Relaxed surfaces of Ga3RuIr (I4mm)

Miller indices refer to the conventional cell with roughly a = 3.1 Å, c = 14.6 Å. A slab's termination, or an adsorbate's site, needn't be the most stable one. Unless it was free, the lattice is the bulk crystal's, which may come from another functional.

A (110) slab (15 Ga, 5 Ir and 5 Ru atoms), relaxed in r2SCAN:
25
Lattice="4.4355 0 0 -2.2178 7.0928 0 0 0 23.2911" pbc="T T F"
Ga 0 2.778 7.045
Ga 0 0.032 7.088
Ga 2.218 4.315 7.058
Ru 0 5.631 7.32
Ir 2.218 1.396 7.441
Ga 2.218 2.86 9.425
Ga 0 4.301 9.384
Ru 2.218 5.551 9.448
Ir 0 1.532 9.524
Ga 0 7.031 9.486
Ir 2.218 1.515 11.646
Ga 0 2.885 11.646
Ga 2.218 4.327 11.646
Ru 0 5.582 11.646
Ga 2.218 7.043 11.646
Ir 0 1.532 13.767
Ru 2.218 5.551 13.843
Ga 0 7.031 13.805
Ga 2.218 2.86 13.866
Ga 0 4.301 13.907
Ir 2.218 1.396 15.85
Ru 0 5.631 15.971
Ga 0 0.032 16.203
Ga 0 2.778 16.247
Ga 2.218 4.315 16.233

A (001) slab (6 Ga, 2 Ir and 2 Ru atoms, net moment 0.6 μB), relaxed in r2SCAN with the first 4 atoms held:
10
Lattice="3.1364 0 0 0 3.1364 0 0 0 27.1263" pbc="T T F"
Ir 1.568 1.568 11.476
Ga 0 0 12.824
Ga 1.568 1.568 14.303
Ru 0 0 15.584
Ga 0 0 7.231
Ru 1.568 1.568 8.477
Ga 0 0 9.934
Ga 1.568 1.568 17.044
Ir 0 0 18.558
Ga 1.568 1.568 19.889

A (105) slab (15 Ga, 5 Ir and 5 Ru atoms), relaxed in r2SCAN with the first 5 atoms held:
25
Lattice="3.1364 0 0 -1.5682 10.5731 0 0 0 22.9458" pbc="T T F"
Ga 1.568 1.235 11.438
Ru 1.568 9.675 11.418
Ir 0 3.431 11.528
Ga 1.568 5.498 11.475
Ga 0 7.653 11.52
Ga 1.568 9.996 7.05
Ga 1.569 5.9 7.094
Ga 1.569 1.928 7.173
Ru 0 3.894 7.415
Ir 0 8.013 7.488
Ru 0.001 1.402 9.241
Ga 1.569 3.55 9.379
Ga 1.568 7.807 9.429
Ga 0 10.008 9.36
Ir 0 5.783 9.523
Ru 1.568 7.308 13.422
Ga 0 9.511 13.503
Ir -0.001 1.151 13.605
Ga 0 5.338 13.62
Ga 1.568 3.15 13.716
Ru 1.568 5.085 15.536
Ir 1.568 9.315 15.481
Ga 0 7.241 15.716
Ga 1.568 0.747 15.852
Ga 0 3.119 16.086

A (107) slab (18 Ga, 6 Ir and 6 Ru atoms), relaxed in r2SCAN with the first 12 atoms held:
30
Lattice="3.1364 0 0 -1.5682 13.0695 0 0 0 24.2413" pbc="T T F"
Ga 0 11.872 10.223
Ga 0 0.923 10.614
Ru 1.568 2.935 10.839
Ga 0 5.037 11.203
Ir 1.568 7.189 11.644
Ga 0 9.238 11.925
Ga 1.568 11.358 12.316
Ru 1.568 0.3 12.541
Ga 0 2.402 12.905
Ir 1.568 4.555 13.346
Ga 0 6.603 13.627
Ga 1.568 8.723 14.019
Ga 0 6.34 7.263
Ru 1.568 8.264 7.648
Ga 0 10.295 7.685
Ga 1.569 1.309 8.136
Ir 1.568 12.346 8.358
Ga 0 3.536 8.796
Ru 1.568 5.549 9.159
Ga 0 7.675 9.553
Ir 1.568 9.834 10.045
Ru 0 10.707 14.132
Ga 1.568 12.842 14.542
Ir 1.567 2.057 15.005
Ga 0 4.082 15.484
Ru 0 8.196 15.86
Ga 1.569 6.222 16.135
Ga 1.568 10.268 16.393
Ir -0.001 12.351 16.479
Ga -0.001 1.194 16.912

A (001) slab (24 Ga, 8 Ir and 8 Ru atoms, net moment 0.7 μB), relaxed in r2SCAN with the first 16 atoms held:
40
Lattice="4.4355 0 0 0 8.8711 0 0 0 27.1263" pbc="T T F"
Ir 2.218 0 11.476
Ir 0 2.218 11.476
Ir 2.218 4.436 11.476
Ir 0 6.653 11.476
Ga 0 0 12.824
Ga 2.218 2.218 12.824
Ga 0 4.436 12.824
Ga 2.218 6.653 12.824
Ga 2.218 0 14.303
Ga 0 2.218 14.303
Ga 2.218 4.436 14.303
Ga 0 6.653 14.303
Ru 0 0 15.584
Ru 2.218 2.218 15.584
Ru 0 4.436 15.584
Ru 2.218 6.653 15.584
Ga 0 0 7.227
Ga 2.218 2.218 7.227
Ga 0 4.436 7.227
Ga 2.218 6.653 7.227
Ru 2.218 0 8.475
Ru 0 2.218 8.475
Ru 2.218 4.435 8.475
Ru 0 6.653 8.475
Ga 0.001 0 9.931
Ga 2.218 2.218 9.931
Ga 4.435 4.436 9.931
Ga 2.217 6.653 9.931
Ga 4.302 2.27 17.053
Ga 2.351 4.384 17.053
Ga 0.133 6.705 17.053
Ga 2.085 8.819 17.053
Ir 4.075 0.139 18.579
Ir 1.857 2.079 18.579
Ir 0.361 4.574 18.579
Ir 2.579 6.515 18.579
Ga 4.133 2.364 19.767
Ga 2.521 4.289 19.767
Ga 0.303 6.8 19.767
Ga 1.915 8.725 19.767
